Relaxed structures from a DFT study of an adatom of Se on free-standing monolayer 1T-SnSe2

They can include metastable forms and reference structures, such as a clean host or a free molecule. Learned potentials proposed many of the starting structures, and made any amorphous part.

A slab (Se73Sn36, charge +1, net moment 1 μB), relaxed in HSE06:
109
Lattice="22.9362 0 0 -11.4681 19.8634 0 0 0 19" pbc="T T F"
Se 9.562 1.119 7.328
Se 13.375 1.111 7.327
Se 11.449 4.428 7.349
Se 15.273 4.425 7.336
Se 17.193 7.725 7.328
Se -3.806 11.021 7.326
Se 15.28 11.022 7.331
Se -5.72 14.341 7.347
Se -1.889 14.333 7.333
Se -3.812 17.646 7.346
Se 0.022 17.649 7.325
Se 5.714 1.114 7.43
Se 17.189 1.11 7.365
Se 7.612 4.415 7.41
Se 19.101 4.422 7.365
Se -1.888 7.706 7.367
Se 1.923 7.693 7.432
Se 5.721 7.709 7.431
Se 9.538 7.736 7.394
Se 13.358 7.735 7.35
Se 0.026 11.017 7.364
Se 3.84 11.026 7.405
Se 7.653 11.056 7.432
Se 11.451 11.063 7.412
Se 1.941 14.333 7.365
Se 5.768 14.352 7.434
Se 13.361 14.353 7.428
Se 3.851 17.645 7.369
Se 21.028 1.102 7.519
Se 0.035 4.367 7.499
Se 3.781 4.358 7.523
Se 9.585 14.41 7.526
Se 7.705 17.65 7.501
Se -7.645 17.656 7.542
Se 1.854 0.981 7.816
Se 11.546 17.768 7.815
Sn 7.72 -0.002 8.899
Sn 15.25 0.001 8.912
Sn 9.561 3.322 8.926
Sn 13.362 3.321 8.902
Sn 17.158 3.336 8.921
Sn 11.459 6.626 8.931
Sn 15.273 6.632 8.903
Sn -3.844 6.656 8.912
Sn -5.724 9.923 8.888
Sn -1.9 9.926 8.911
Sn 13.372 9.922 8.928
Sn -7.606 13.178 8.9
Sn -3.791 13.216 8.889
Sn 0.019 13.232 8.913
Sn -5.658 16.509 8.944
Sn -1.873 16.539 8.889
Sn 1.922 16.547 8.912
Sn 0.012 19.86 8.887
Sn 19.002 0.026 8.998
Sn 5.751 3.327 9.035
Sn 20.948 3.395 8.998
Sn -0.007 6.629 8.99
Sn 3.824 6.624 9.023
Sn 7.646 6.626 8.976
Sn 1.919 9.929 8.962
Sn 5.735 9.931 8.984
Sn 9.553 9.928 8.978
Sn 3.829 13.238 8.963
Sn 7.644 13.24 9.027
Sn 11.463 13.218 9.037
Sn 5.724 16.555 8.992
Sn 3.987 0.012 9.088
Sn 13.452 16.401 9.08
Sn 1.904 3.328 9.181
Sn 9.539 16.551 9.182
Sn 22.714 0.13 9.295
Se 7.683 2.181 10.51
Se 11.466 2.199 10.464
Se 15.256 2.217 10.47
Se 19.034 2.253 10.532
Se 9.565 5.512 10.509
Se 13.373 5.521 10.473
Se 17.177 5.543 10.471
Se -1.978 5.598 10.533
Se -0.01 8.844 10.519
Se 7.647 8.827 10.544
Se 11.477 8.823 10.511
Se 15.297 8.834 10.465
Se -3.834 8.851 10.471
Se -5.703 12.112 10.462
Se -1.901 12.132 10.47
Se 1.907 12.141 10.51
Se 13.422 12.119 10.512
Se -3.769 15.418 10.477
Se 0.011 15.444 10.47
Se 3.804 15.45 10.52
Se -1.872 18.747 10.46
Se 1.886 18.759 10.47
Se 5.632 18.779 10.534
Se 5.749 5.525 10.579
Se 1.905 5.569 10.629
Se 3.821 8.842 10.553
Se 5.721 12.133 10.555
Se 9.558 12.123 10.582
Se -7.53 15.32 10.557
Se 7.6 15.43 10.631
Se -5.561 18.722 10.558
Se 3.872 2.185 10.679
Se -0.159 2.428 10.725
Se 11.517 15.42 10.678
Se 9.286 18.787 10.727
Se -8.707 18.28 11.178
Se -10.608 19.352 11.675

A slab (Se73Sn36), relaxed in HSE06:
109
Lattice="22.9362 0 0 -11.4681 19.8634 0 0 0 19" pbc="T T F"
Se -1.907 7.74 7.311
Se 1.905 7.74 7.311
Se 5.741 7.699 7.302
Se 9.554 7.683 7.317
Se 13.382 7.682 7.317
Se 17.195 7.699 7.303
Se 7.649 11.02 7.269
Se 11.468 11.01 7.285
Se 15.286 11.021 7.268
Se -3.825 11.062 7.259
Se 0 11.069 7.271
Se 3.824 11.062 7.261
Se 9.559 14.345 7.333
Se 13.376 14.345 7.332
Se -5.737 14.383 7.313
Se -1.914 14.39 7.311
Se 1.914 14.39 7.312
Se 5.736 14.383 7.316
Se 9.532 1.096 7.43
Se 13.405 1.096 7.432
Se 7.614 4.367 7.418
Se 11.469 4.377 7.386
Se 15.324 4.366 7.421
Se -3.846 17.691 7.414
Se 0.001 17.686 7.381
Se 3.846 17.69 7.417
Se 3.795 4.363 7.477
Se 19.141 4.363 7.481
Se -7.663 17.719 7.493
Se 7.661 17.719 7.496
Se 5.652 1.093 7.551
Se 17.284 1.092 7.555
Se -0.001 4.427 7.566
Se 11.467 17.703 7.573
Se 1.765 1.093 7.89
Se 21.168 1.093 7.893
Sn -5.733 9.944 8.826
Sn 5.732 9.943 8.827
Sn 9.554 9.903 8.85
Sn 13.382 9.903 8.849
Sn -1.92 9.969 8.829
Sn 1.919 9.969 8.829
Sn -3.826 13.254 8.847
Sn 0 13.263 8.85
Sn 3.825 13.254 8.849
Sn 7.647 6.609 8.908
Sn 11.468 6.602 8.903
Sn 15.289 6.609 8.909
Sn -3.842 6.687 8.894
Sn -0.001 6.707 8.934
Sn 3.841 6.686 8.892
Sn -7.626 13.206 8.852
Sn 7.625 13.204 8.853
Sn 11.468 13.19 8.88
Sn -1.915 16.562 8.927
Sn 1.914 16.562 8.928
Sn 7.636 -0.002 9.026
Sn 11.468 0.001 8.975
Sn 15.3 -0.002 9.029
Sn 9.554 3.304 8.975
Sn 13.383 3.304 8.976
Sn 9.523 16.446 8.999
Sn 13.411 16.448 8.998
Sn -5.742 16.541 8.961
Sn 5.741 16.54 8.965
Sn 5.731 3.309 9.072
Sn 17.207 3.309 9.077
Sn -1.973 3.438 9.181
Sn 1.973 3.436 9.177
Sn -7.656 19.836 9.22
Sn 7.655 19.836 9.224
Sn 11.467 19.613 9.431
Se 7.637 8.836 10.415
Se 11.468 8.821 10.425
Se 15.299 8.837 10.415
Se -3.849 8.905 10.413
Se 0 8.923 10.426
Se 3.848 8.903 10.413
Se -5.724 12.116 10.404
Se 5.722 12.114 10.406
Se 9.543 12.086 10.414
Se 13.394 12.086 10.413
Se -1.915 12.158 10.403
Se 1.914 12.157 10.404
Se 11.468 2.207 10.537
Se 9.56 5.533 10.491
Se 13.376 5.533 10.492
Se 5.737 5.579 10.512
Se 17.199 5.58 10.514
Se -7.6 15.311 10.499
Se 7.598 15.308 10.501
Se 11.468 15.307 10.517
Se -3.815 15.42 10.472
Se -0.001 15.436 10.462
Se 3.813 15.42 10.474
Se -1.899 18.741 10.537
Se 1.898 18.741 10.539
Se 7.67 2.212 10.587
Se 15.266 2.212 10.59
Se -1.987 5.773 10.561
Se 1.986 5.769 10.559
Se -5.685 18.707 10.629
Se 5.684 18.706 10.633
Se 3.852 2.242 10.733
Se 19.085 2.242 10.738
Se -9.419 18.435 10.753
Se 9.417 18.429 10.756
Se 0.001 3.178 11.054
Se -0.022 1.024 11.741

A slab (Se73Sn36), relaxed in HSE06:
109
Lattice="22.9362 0 0 -11.4681 19.8634 0 0 0 19" pbc="T T F"
Se 9.528 1.118 7.297
Se 13.359 1.11 7.263
Se 17.194 1.102 7.33
Se 11.421 4.429 7.311
Se 15.261 4.422 7.281
Se 19.103 4.405 7.331
Se -1.89 7.697 7.309
Se 13.335 7.744 7.311
Se 17.179 7.722 7.262
Se -3.809 11.015 7.252
Se 0.028 11.005 7.304
Se 15.256 11.038 7.296
Se -5.728 14.339 7.305
Se -1.892 14.325 7.263
Se 1.942 14.322 7.304
Se -3.823 17.64 7.306
Se 0.014 17.641 7.254
Se 3.847 17.636 7.31
Se 7.58 4.406 7.413
Se 1.92 7.682 7.409
Se 5.705 7.703 7.425
Se 9.515 7.74 7.379
Se 3.839 11.017 7.374
Se 7.643 11.058 7.425
Se 11.435 11.085 7.414
Se 5.766 14.346 7.411
Se 5.666 1.102 7.475
Se 3.763 4.344 7.548
Se 0.035 4.362 7.493
Se 13.34 14.394 7.477
Se 7.699 17.636 7.495
Se 21.057 1.074 7.577
Se 9.579 14.42 7.552
Se -7.644 17.648 7.565
Se 1.816 0.977 7.894
Se 11.52 17.784 7.896
Sn 13.344 3.319 8.844
Sn 15.258 6.633 8.844
Sn 19.083 6.651 8.849
Sn -1.912 9.919 8.841
Sn 17.204 9.922 8.819
Sn -3.804 13.212 8.821
Sn 0.008 13.227 8.842
Sn -1.885 16.536 8.822
Sn 1.913 16.545 8.841
Sn -0.002 19.852 8.821
Sn 3.769 19.861 8.848
Sn 9.538 3.314 8.903
Sn 17.147 3.333 8.878
Sn 11.443 6.627 8.897
Sn 1.908 9.92 8.921
Sn 13.359 9.932 8.902
Sn -7.606 13.188 8.888
Sn 3.822 13.236 8.921
Sn -5.671 16.506 8.931
Sn -3.767 19.842 8.889
Sn 18.994 0.021 8.999
Sn 20.941 3.384 9
Sn -0.023 6.615 8.958
Sn 3.807 6.61 9.021
Sn 7.629 6.619 8.968
Sn 5.726 9.928 8.969
Sn 9.544 9.935 8.969
Sn 7.639 13.248 9.023
Sn 5.717 16.562 8.96
Sn 5.723 3.306 9.068
Sn 11.461 13.243 9.071
Sn 1.874 3.311 9.218
Sn -9.486 16.433 9.18
Sn 9.529 16.571 9.224
Sn -7.515 19.853 9.176
Sn 22.708 0.118 9.44
Se 11.461 2.192 10.41
Se 15.227 2.217 10.41
Se 13.364 5.518 10.42
Se 17.153 5.553 10.41
Se -3.846 8.845 10.399
Se 15.293 8.827 10.409
Se -5.689 12.072 10.406
Se -1.906 12.122 10.396
Se -3.75 15.397 10.421
Se 0.008 15.438 10.397
Se -1.844 18.74 10.408
Se 1.873 18.757 10.4
Se 7.692 2.176 10.508
Se 18.979 2.276 10.518
Se 9.563 5.509 10.485
Se -2.017 5.622 10.497
Se -0.03 8.846 10.467
Se 3.804 8.846 10.531
Se 7.637 8.825 10.53
Se 11.471 8.813 10.485
Se 1.89 12.141 10.455
Se 5.701 12.132 10.532
Se 13.423 12.099 10.508
Se 3.782 15.452 10.468
Se 5.576 18.785 10.498
Se 5.743 5.534 10.583
Se 1.882 5.583 10.627
Se 9.54 12.11 10.584
Se -7.47 15.248 10.557
Se 7.563 15.428 10.629
Se -5.489 18.695 10.558
Se 3.86 2.214 10.732
Se 11.475 15.401 10.736
Se -0.22 2.484 10.756
Se 9.186 18.799 10.758
Se -8.724 18.27 11.051
Se -10.615 19.299 11.748

A slab (Se73Sn36, charge -1, net moment 1 μB), relaxed in r2SCAN+rVV10:
109
Lattice="22.8928 0 0 -11.4464 19.8258 0 0 0 19" pbc="T T F"
Se 1.956 1.145 6.869
Se 5.734 1.108 6.906
Se 9.54 1.117 6.911
Se 13.346 1.108 6.906
Se 17.124 1.145 6.869
Se 20.987 1.123 6.899
Se 0.012 4.438 6.907
Se 3.813 4.436 6.907
Se 7.643 4.428 6.907
Se 11.437 4.428 6.907
Se 15.267 4.435 6.907
Se 19.068 4.438 6.907
Se -1.907 7.731 6.913
Se 1.909 7.72 6.912
Se 5.724 7.726 6.91
Se 9.54 7.713 6.906
Se 13.356 7.726 6.91
Se 17.171 7.72 6.912
Se -3.805 11.036 6.913
Se -0.008 11.036 6.913
Se 3.822 11.033 6.911
Se 7.618 11.026 6.904
Se 11.462 11.026 6.904
Se 15.258 11.034 6.911
Se -5.718 14.333 6.912
Se -1.907 14.324 6.913
Se 1.904 14.332 6.912
Se 5.716 14.318 6.905
Se 9.54 14.28 6.867
Se 13.363 14.318 6.905
Se -7.611 17.641 6.906
Se -3.82 17.642 6.912
Se 0.006 17.642 6.911
Se 3.798 17.641 6.905
Se 7.629 17.637 6.899
Se 11.45 17.638 6.9
Sn 0.101 0.075 8.414
Sn 18.979 0.074 8.413
Sn 9.539 16.421 8.412
Sn 3.839 0.01 8.488
Sn 7.638 0.015 8.489
Sn 11.442 0.015 8.489
Sn 15.241 0.01 8.488
Sn -1.907 3.321 8.485
Sn 1.915 3.344 8.488
Sn 5.728 3.323 8.486
Sn 9.54 3.321 8.487
Sn 13.352 3.322 8.486
Sn 17.165 3.343 8.488
Sn -3.813 6.628 8.49
Sn 0 6.628 8.49
Sn 3.818 6.63 8.49
Sn 7.633 6.624 8.487
Sn 11.447 6.624 8.487
Sn 15.261 6.63 8.49
Sn -5.721 9.93 8.491
Sn -1.907 9.93 8.491
Sn 1.908 9.93 8.491
Sn 5.72 9.925 8.488
Sn 9.54 9.925 8.484
Sn 13.359 9.924 8.489
Sn -7.627 13.233 8.488
Sn -3.814 13.233 8.491
Sn 0 13.233 8.491
Sn 3.813 13.233 8.488
Sn 7.615 13.216 8.485
Sn 11.464 13.216 8.485
Sn -9.538 16.538 8.484
Sn -5.72 16.535 8.489
Sn -1.907 16.537 8.491
Sn 1.907 16.535 8.489
Sn 5.724 16.538 8.483
Se 9.539 18.741 9.909
Se 0.025 2.232 10.06
Se 3.81 2.215 10.056
Se 7.643 2.215 10.065
Se 11.437 2.215 10.065
Se 15.269 2.215 10.056
Se 19.055 2.231 10.06
Se -1.907 5.533 10.067
Se 1.916 5.532 10.069
Se 5.727 5.535 10.065
Se 9.54 5.523 10.063
Se 13.353 5.534 10.065
Se 17.164 5.532 10.069
Se -3.806 8.824 10.07
Se -0.008 8.824 10.07
Se 3.825 8.823 10.07
Se 7.624 8.82 10.064
Se 11.456 8.82 10.064
Se 15.254 8.823 10.07
Se -5.721 12.142 10.069
Se -1.907 12.132 10.068
Se 1.908 12.142 10.069
Se 5.721 12.122 10.066
Se 9.54 12.139 10.054
Se 13.358 12.122 10.066
Se -7.622 15.432 10.065
Se -3.822 15.431 10.069
Se 0.009 15.431 10.069
Se 3.809 15.432 10.065
Se 7.633 15.409 10.058
Se 11.446 15.409 10.058
Se -5.712 18.742 10.068
Se 1.899 18.742 10.068
Se -9.515 18.755 10.059
Se -1.907 18.75 10.07
Se 5.702 18.754 10.059
Se 9.53 18.754 12.133

A slab (Se73Sn36, charge -1, net moment 1 μB), relaxed in r2SCAN+rVV10:
109
Lattice="22.8928 0 0 -11.4464 19.8258 0 0 0 19" pbc="T T F"
Se 1.904 1.111 6.9
Se 5.765 1.133 6.867
Se 9.544 1.096 6.899
Se 13.351 1.105 6.899
Se 17.159 1.095 6.898
Se 20.937 1.132 6.866
Se -0.013 4.424 6.903
Se 3.823 4.424 6.905
Se 7.622 4.423 6.903
Se 11.453 4.416 6.898
Se 15.249 4.415 6.897
Se 19.08 4.422 6.899
Se -1.91 7.707 6.902
Se 1.905 7.717 6.905
Se 5.72 7.707 6.907
Se 9.534 7.714 6.905
Se 13.35 7.702 6.898
Se 17.167 7.714 6.9
Se -3.825 11.022 6.9
Se 0.007 11.023 6.9
Se 3.804 11.023 6.903
Se 7.634 11.022 6.905
Se 11.429 11.015 6.9
Se 15.272 11.015 6.898
Se -5.721 14.307 6.899
Se -1.908 14.321 6.899
Se 1.905 14.312 6.899
Se 5.718 14.32 6.903
Se 9.529 14.307 6.902
Se 13.35 14.269 6.865
Se -7.633 17.626 6.899
Se -3.803 17.63 6.9
Se -0.009 17.631 6.899
Se 3.819 17.63 6.9
Se 7.611 17.629 6.9
Se 11.441 17.626 6.9
Sn 3.911 0.062 8.414
Sn 22.79 0.062 8.415
Sn 13.351 16.409 8.414
Sn 7.65 -0.002 8.483
Sn 11.449 0.003 8.478
Sn 15.253 0.003 8.478
Sn -1.917 3.331 8.484
Sn 1.904 3.309 8.485
Sn 5.726 3.331 8.487
Sn 9.539 3.31 8.479
Sn 13.351 3.309 8.477
Sn 17.163 3.31 8.476
Sn -3.82 6.618 8.48
Sn -0.002 6.616 8.483
Sn 3.811 6.616 8.486
Sn 7.629 6.618 8.485
Sn 11.444 6.612 8.479
Sn 15.258 6.612 8.477
Sn -5.722 9.912 8.478
Sn -1.91 9.918 8.478
Sn 1.905 9.918 8.48
Sn 5.719 9.918 8.484
Sn 9.532 9.912 8.484
Sn 13.351 9.913 8.477
Sn -7.617 13.204 8.482
Sn -3.815 13.221 8.478
Sn -0.002 13.221 8.476
Sn 3.812 13.221 8.479
Sn 7.625 13.221 8.483
Sn 11.426 13.204 8.484
Sn -5.726 16.526 8.481
Sn -1.909 16.523 8.477
Sn 1.905 16.524 8.477
Sn 5.718 16.523 8.48
Sn 9.535 16.526 8.482
Sn 7.605 19.824 8.482
Se -9.541 18.729 9.91
Se -0.028 2.221 10.059
Se 3.835 2.22 10.059
Se 7.623 2.203 10.052
Se 11.455 2.202 10.056
Se 15.248 2.202 10.055
Se 19.079 2.204 10.05
Se -1.919 5.521 10.061
Se 1.904 5.523 10.063
Se 5.727 5.52 10.065
Se 9.539 5.522 10.059
Se 13.352 5.51 10.053
Se 17.165 5.522 10.055
Se -3.826 8.812 10.059
Se 0.005 8.814 10.059
Se 3.803 8.814 10.062
Se 7.636 8.811 10.065
Se 11.435 8.808 10.058
Se 15.268 8.808 10.055
Se -5.721 12.109 10.059
Se -1.909 12.13 10.056
Se 1.904 12.121 10.055
Se 5.718 12.13 10.061
Se 9.531 12.11 10.063
Se 13.352 12.126 10.05
Se -7.634 15.396 10.056
Se -3.808 15.418 10.057
Se -0.01 15.418 10.055
Se 3.819 15.418 10.057
Se 7.618 15.42 10.06
Se 11.443 15.397 10.057
Se -5.703 18.742 10.057
Se -1.899 18.729 10.059
Se 1.905 18.737 10.058
Se 5.708 18.73 10.059
Se 9.511 18.743 10.058
Se -9.533 18.743 12.135

A slab (Se73Sn36, charge -1, net moment 1 μB), relaxed in r2SCAN+rVV10:
109
Lattice="22.8928 0 0 -11.4464 19.8258 0 0 0 19" pbc="T T F"
Se -3.807 11.005 7.245
Se 0.011 17.619 7.246
Se 9.514 1.113 7.285
Se 13.336 1.115 7.251
Se 17.158 1.099 7.309
Se 11.408 4.436 7.298
Se 15.22 4.429 7.263
Se 19.074 4.414 7.309
Se -1.883 7.679 7.299
Se 13.308 7.727 7.298
Se 17.148 7.716 7.25
Se 0.04 10.997 7.298
Se 15.238 11.028 7.285
Se -5.715 14.309 7.299
Se -1.883 14.303 7.26
Se 1.942 14.292 7.299
Se -3.805 17.619 7.299
Se 3.854 17.615 7.3
Se 7.555 4.408 7.404
Se 1.92 7.673 7.402
Se 5.696 7.683 7.415
Se 9.498 7.733 7.371
Se 3.826 11.008 7.367
Se 7.64 11.051 7.417
Se 11.406 11.079 7.406
Se 5.76 14.326 7.404
Se 5.66 1.103 7.468
Se 21.013 1.083 7.547
Se 3.768 4.347 7.536
Se 0.03 4.361 7.475
Se 9.565 14.389 7.54
Se 13.32 14.373 7.471
Se 7.683 17.617 7.478
Se -7.635 17.625 7.555
Se 1.822 0.97 7.874
Se 11.516 17.76 7.876
Sn 15.213 0.007 8.85
Sn 13.321 3.32 8.845
Sn 15.23 6.628 8.845
Sn 19.047 6.644 8.849
Sn -5.719 9.909 8.825
Sn -1.904 9.905 8.849
Sn -3.792 13.193 8.833
Sn -1.876 16.511 8.834
Sn 0.003 19.823 8.826
Sn 9.523 3.315 8.907
Sn 17.114 3.335 8.872
Sn 11.423 6.621 8.901
Sn 1.909 9.906 8.929
Sn 13.336 9.92 8.908
Sn -7.59 13.168 8.896
Sn 0.013 13.208 8.854
Sn 3.821 13.218 8.931
Sn -5.654 16.48 8.938
Sn 1.915 16.521 8.851
Sn -3.754 19.813 8.895
Sn 18.961 0.033 8.99
Sn 20.899 3.385 8.991
Sn -0.021 6.606 8.963
Sn 3.802 6.602 9.027
Sn 7.617 6.611 8.975
Sn 5.719 9.915 8.976
Sn 9.529 9.923 8.976
Sn 7.63 13.231 9.03
Sn 5.714 16.539 8.965
Sn 5.714 3.302 9.075
Sn 11.444 13.227 9.079
Sn 1.876 3.307 9.219
Sn -9.46 16.409 9.187
Sn 9.519 16.546 9.223
Sn -7.496 19.816 9.184
Sn 22.666 0.128 9.42
Se 11.453 2.189 10.43
Se 15.193 2.214 10.425
Se 13.342 5.513 10.436
Se 17.125 5.559 10.425
Se -3.844 8.826 10.418
Se 15.277 8.811 10.429
Se -5.677 12.054 10.428
Se -1.896 12.113 10.422
Se -3.728 15.368 10.446
Se 0.007 15.409 10.423
Se -1.834 18.714 10.429
Se 1.877 18.741 10.419
Se 7.674 2.17 10.531
Se 18.952 2.274 10.526
Se 9.549 5.516 10.507
Se -2.015 5.612 10.511
Se -0.019 8.829 10.49
Se 11.443 8.796 10.507
Se 1.891 12.124 10.479
Se 13.405 12.092 10.532
Se 3.789 15.426 10.492
Se 5.575 18.764 10.512
Se 5.734 5.527 10.603
Se 1.88 5.586 10.646
Se 3.792 8.827 10.554
Se 7.636 8.808 10.554
Se 5.696 12.126 10.555
Se 9.526 12.096 10.606
Se -7.455 15.222 10.581
Se 7.547 15.403 10.649
Se -5.468 18.671 10.58
Se 3.865 2.204 10.757
Se -0.231 2.472 10.765
Se 11.47 15.377 10.761
Se 9.183 18.789 10.767
Se -8.694 18.238 11.088
Se -10.581 19.301 11.755

A slab (Se73Sn36, charge -2), relaxed in r2SCAN+rVV10:
109
Lattice="22.8928 0 0 -11.4464 19.8258 0 0 0 19" pbc="T T F"
Se 1.879 1.1 6.892
Se 5.733 1.1 6.887
Se 9.509 1.1 6.888
Se 13.355 1.1 6.889
Se 17.131 1.099 6.889
Se 20.982 1.098 6.891
Se -0.014 4.38 6.892
Se 3.845 4.421 6.855
Se 7.625 4.374 6.883
Se 11.432 4.395 6.887
Se 15.24 4.374 6.885
Se 19.02 4.42 6.857
Se -1.942 7.717 6.887
Se 1.912 7.717 6.886
Se 5.694 7.718 6.882
Se 9.544 7.712 6.881
Se 13.32 7.711 6.882
Se 17.17 7.718 6.884
Se -3.83 10.986 6.888
Se -0.015 11.008 6.89
Se 3.801 10.987 6.887
Se 7.616 11.005 6.887
Se 11.432 10.982 6.882
Se 15.248 11.005 6.888
Se -5.753 14.318 6.888
Se -1.904 14.319 6.888
Se 1.875 14.319 6.889
Se 5.724 14.318 6.888
Se 9.501 14.313 6.885
Se 13.363 14.313 6.884
Se -7.641 17.588 6.887
Se -3.827 17.611 6.891
Se -0.014 17.592 6.889
Se 3.798 17.611 6.892
Se 7.611 17.588 6.889
Se 11.432 17.563 6.857
Sn 1.995 3.353 8.412
Sn 20.87 3.351 8.412
Sn 11.431 19.7 8.413
Sn 5.732 3.289 8.47
Sn 9.53 3.294 8.467
Sn 13.334 3.294 8.468
Sn 17.132 3.288 8.472
Sn -0.015 6.596 8.47
Sn 3.808 6.622 8.469
Sn 7.62 6.601 8.463
Sn 11.432 6.599 8.464
Sn 15.244 6.601 8.465
Sn 19.057 6.621 8.471
Sn -1.921 9.905 8.468
Sn 1.892 9.905 8.467
Sn 5.711 9.909 8.466
Sn 9.525 9.903 8.464
Sn 13.339 9.903 8.464
Sn 17.153 9.908 8.467
Sn -3.829 13.208 8.468
Sn -0.014 13.208 8.468
Sn 3.801 13.208 8.468
Sn 7.613 13.203 8.467
Sn 11.432 13.203 8.465
Sn 15.251 13.203 8.467
Sn -5.736 16.512 8.469
Sn -1.922 16.511 8.468
Sn 1.893 16.511 8.469
Sn 5.706 16.512 8.47
Sn 9.507 16.495 8.472
Sn 13.356 16.495 8.472
Sn -7.648 19.817 8.471
Sn -3.829 19.814 8.468
Sn -0.015 19.815 8.469
Sn 3.8 19.814 8.47
Sn 7.619 19.817 8.473
Se -0.015 2.193 9.913
Se 7.629 2.195 10.047
Se 11.432 2.214 10.05
Se 15.235 2.195 10.05
Se 1.93 5.508 10.05
Se 5.695 5.49 10.038
Se 9.545 5.488 10.044
Se 13.318 5.488 10.045
Se 17.169 5.49 10.04
Se -3.837 8.812 10.048
Se -0.014 8.823 10.048
Se 3.809 8.812 10.047
Se 7.619 8.825 10.044
Se 11.432 8.802 10.04
Se 15.245 8.825 10.045
Se -5.755 12.096 10.049
Se -1.904 12.097 10.048
Se 1.875 12.097 10.048
Se 5.726 12.095 10.049
Se 9.505 12.092 10.045
Se 13.358 12.092 10.045
Se -7.64 15.399 10.049
Se -3.829 15.43 10.048
Se -0.015 15.41 10.046
Se 3.799 15.43 10.049
Se 7.611 15.398 10.049
Se 11.432 15.426 10.04
Se -5.719 18.704 10.049
Se -1.939 18.703 10.049
Se 1.909 18.703 10.049
Se 3.828 2.22 10.05
Se 19.036 2.219 10.052
Se -1.958 5.507 10.051
Se -9.563 18.678 10.052
Se 5.69 18.703 10.05
Se 9.533 18.678 10.052
Se -0.033 2.183 12.145

A slab (Se73Sn36, charge -2), relaxed in r2SCAN+rVV10:
109
Lattice="22.8928 0 0 -11.4464 19.8258 0 0 0 19" pbc="T T F"
Se 1.908 1.106 6.89
Se 5.768 1.144 6.856
Se 9.548 1.097 6.886
Se 13.355 1.119 6.892
Se 17.162 1.097 6.888
Se 20.942 1.144 6.859
Se -0.019 4.441 6.889
Se 3.836 4.441 6.888
Se 7.617 4.442 6.886
Se 11.467 4.435 6.886
Se 15.243 4.434 6.887
Se 19.093 4.441 6.888
Se -1.907 7.71 6.891
Se 1.908 7.732 6.893
Se 5.724 7.71 6.89
Se 9.539 7.728 6.89
Se 13.355 7.704 6.886
Se 17.171 7.727 6.891
Se -3.83 11.041 6.891
Se 0.019 11.043 6.892
Se 3.798 11.043 6.892
Se 7.647 11.041 6.89
Se 11.424 11.035 6.886
Se 15.286 11.035 6.886
Se -5.717 14.311 6.888
Se -1.903 14.335 6.893
Se 1.909 14.316 6.892
Se 5.721 14.335 6.894
Se 9.534 14.311 6.889
Se 13.355 14.285 6.857
Se -7.643 17.648 6.891
Se -3.79 17.649 6.888
Se -0.014 17.649 6.891
Se 3.832 17.649 6.892
Se 7.607 17.649 6.89
Se 11.46 17.648 6.893
Sn 3.916 0.076 8.411
Sn 22.794 0.076 8.413
Sn 13.355 16.422 8.412
Sn 7.654 0.012 8.472
Sn 11.453 0.017 8.471
Sn 15.257 0.017 8.472
Sn 19.056 0.012 8.474
Sn -1.913 3.345 8.473
Sn 1.909 3.319 8.471
Sn 5.73 3.345 8.471
Sn 9.543 3.324 8.467
Sn 13.355 3.323 8.469
Sn 17.167 3.324 8.469
Sn -3.817 6.632 8.471
Sn 0.002 6.628 8.471
Sn 3.815 6.628 8.47
Sn 7.634 6.632 8.469
Sn 11.448 6.626 8.468
Sn 15.262 6.626 8.468
Sn -5.719 9.926 8.47
Sn -1.906 9.931 8.471
Sn 1.909 9.931 8.471
Sn 5.724 9.931 8.471
Sn 9.536 9.926 8.47
Sn 13.355 9.926 8.467
Sn -7.613 13.218 8.472
Sn -3.812 13.235 8.47
Sn 0.001 13.235 8.472
Sn 3.816 13.235 8.472
Sn 7.63 13.235 8.471
Sn 11.431 13.218 8.472
Sn -5.725 16.541 8.472
Sn -1.906 16.537 8.471
Sn 1.909 16.539 8.472
Sn 5.723 16.537 8.472
Sn 9.542 16.541 8.473
Se -9.537 18.744 9.912
Se 7.617 2.213 10.041
Se 11.468 2.211 10.048
Se 15.241 2.211 10.049
Se 19.092 2.213 10.043
Se 5.731 5.535 10.049
Se 9.542 5.548 10.048
Se 13.355 5.525 10.044
Se 17.168 5.548 10.049
Se 11.428 8.816 10.048
Se 15.281 8.816 10.048
Se 1.909 12.133 10.049
Se 13.355 12.149 10.041
Se -0.034 2.231 10.052
Se 3.852 2.231 10.051
Se -1.914 5.535 10.051
Se 1.909 5.546 10.05
Se -3.832 8.819 10.053
Se 0.019 8.82 10.051
Se 3.799 8.82 10.051
Se 7.649 8.819 10.052
Se -5.718 12.122 10.05
Se 9.535 12.122 10.05
Se -1.906 12.153 10.051
Se 5.723 12.153 10.051
Se -7.639 15.401 10.051
Se -3.797 15.427 10.05
Se -0.016 15.427 10.052
Se 3.833 15.427 10.052
Se 7.614 15.427 10.052
Se 11.457 15.401 10.052
Se -1.895 18.744 10.05
Se 5.712 18.744 10.052
Se -5.697 18.769 10.051
Se 1.908 18.762 10.054
Se 9.514 18.769 10.053
Se -9.534 18.761 12.144
